Relaxed surfaces of Mg15Te4Se11 (P21)

Miller indices refer to the conventional cell with roughly a = 15.6 Å, b = 7.0 Å, c = 15.6 Å, beta = 92.2°. A slab's termination, or an adsorbate's site, needn't be the most stable one. Unless it was free, the lattice is the bulk crystal's, which may come from another functional.

A (10-1) slab (30 Mg, 22 Se and 8 Te atoms), relaxed in r2SCAN:
60
Lattice="6.9748 0 0 0 21.5611 0 0 0 23.1605" pbc="T T F"
Te 4.247 15.156 6.84
Te 4.28 2.173 6.926
Se 4.299 10.733 7.031
Se 4.304 6.461 7.083
Se 4.296 19.422 7.207
Mg 6.749 15.269 7.727
Mg 6.632 6.456 7.848
Mg 6.623 10.605 7.772
Mg 6.766 2.169 7.902
Mg 6.65 19.44 7.884
Mg 3.541 8.61 8.186
Mg 3.779 12.863 8.328
Mg 3.558 4.407 8.383
Mg 3.555 17.323 8.415
Mg 3.563 21.523 8.416
Se 0.93 8.552 8.523
Te 0.946 12.909 8.475
Se 0.914 4.367 8.565
Se 0.91 17.348 8.635
Se 0.918 21.542 8.581
Se 4.448 4.318 10.878
Te 4.455 8.649 10.874
Se 4.432 13.006 10.894
Se 4.416 17.25 10.907
Se 4.442 21.53 10.9
Mg 0.062 4.442 11.017
Mg 0.055 21.431 11.034
Mg 0.285 8.655 11.063
Mg 0.041 12.97 11.127
Mg 0.042 17.246 11.101
Mg 3.528 19.398 12.034
Mg 3.772 2.151 12.098
Mg 3.549 6.365 12.143
Mg 3.543 10.937 12.126
Mg 3.529 15.121 12.06
Te 0.967 2.158 12.287
Se 0.961 6.488 12.283
Se 0.954 10.837 12.26
Se 0.928 15.118 12.253
Se 0.945 19.361 12.267
Se 4.397 15.02 14.525
Se 4.417 2.255 14.637
Se 4.402 6.44 14.596
Se 4.405 10.825 14.579
Mg 0.076 10.844 14.744
Mg 0.068 15.045 14.746
Te 4.434 19.459 14.686
Mg 0.07 6.4 14.778
Mg 0.292 19.504 14.832
Mg 0.053 2.196 14.974
Mg 3.145 4.35 15.312
Mg 3.278 8.637 15.258
Mg 3.162 12.927 15.276
Mg 3.136 0.201 15.388
Mg 3.261 17.099 15.434
Se 0.808 12.945 15.954
Se 0.811 0.073 16.129
Se 0.816 4.345 16.077
Te 0.793 8.634 16.235
Te 0.759 17.211 16.321

A (101) slab (30 Mg, 22 Se and 8 Te atoms), relaxed in r2SCAN with the first 12 atoms held:
60
Lattice="6.9748 0 0 0 22.4376 0 0 0 23.0881" pbc="T T F"
Se 4.342 5.122 11.535
Te 4.346 12.489 11.533
Se 4.338 19.96 11.544
Te 0.868 2.534 11.618
Mg 6.928 5.143 11.558
Mg 3.435 9.868 11.582
Se 0.851 9.968 11.576
Mg 0.169 12.481 11.559
Te 0.859 17.499 11.603
Mg 3.659 17.457 11.627
Mg 6.916 20.126 11.568
Mg 3.651 2.64 11.705
Te 0.777 9.83 6.997
Se 0.785 2.571 7.113
Se 4.287 5.233 7.219
Se 4.278 12.614 7.15
Se 0.787 17.349 7.194
Se 4.277 19.94 7.243
Mg 3.155 3.067 7.652
Mg 6.664 12.198 7.722
Mg 6.651 4.698 7.807
Mg 3.316 10.391 7.767
Mg 3.165 17.789 7.796
Mg 6.664 19.504 7.811
Mg 0.184 1.242 9.194
Mg 3.458 13.813 9.225
Mg 6.947 16.155 9.28
Te 4.356 1.281 9.362
Se 0.847 6.289 9.439
Mg 3.468 6.312 9.363
Mg 6.957 8.74 9.417
Se 4.339 8.756 9.45
Se 0.859 13.723 9.395
Se 4.343 16.236 9.438
Mg 3.451 21.078 9.352
Se 0.845 21.169 9.375
Se 0.865 6.28 13.674
Mg 3.481 6.294 13.716
Se 4.353 8.743 13.691
Mg 6.968 8.725 13.73
Se 0.867 13.709 13.734
Se 0.86 21.215 13.711
Mg 3.479 21.237 13.68
Se 4.352 1.26 13.763
Se 4.357 16.219 13.782
Mg 6.951 1.207 13.939
Mg 3.471 13.78 13.877
Mg 6.96 16.142 13.911
Mg 6.83 4.647 15.369
Mg 3.325 10.359 15.384
Mg 6.681 12.169 15.4
Mg 3.186 17.769 15.428
Mg 6.813 19.551 15.366
Mg 3.194 2.777 15.452
Se 0.795 2.421 16.004
Se 4.292 12.587 15.956
Se 0.802 17.336 15.994
Te 4.275 5.17 16.118
Te 4.274 20.149 16.109
Te 0.785 9.806 16.154
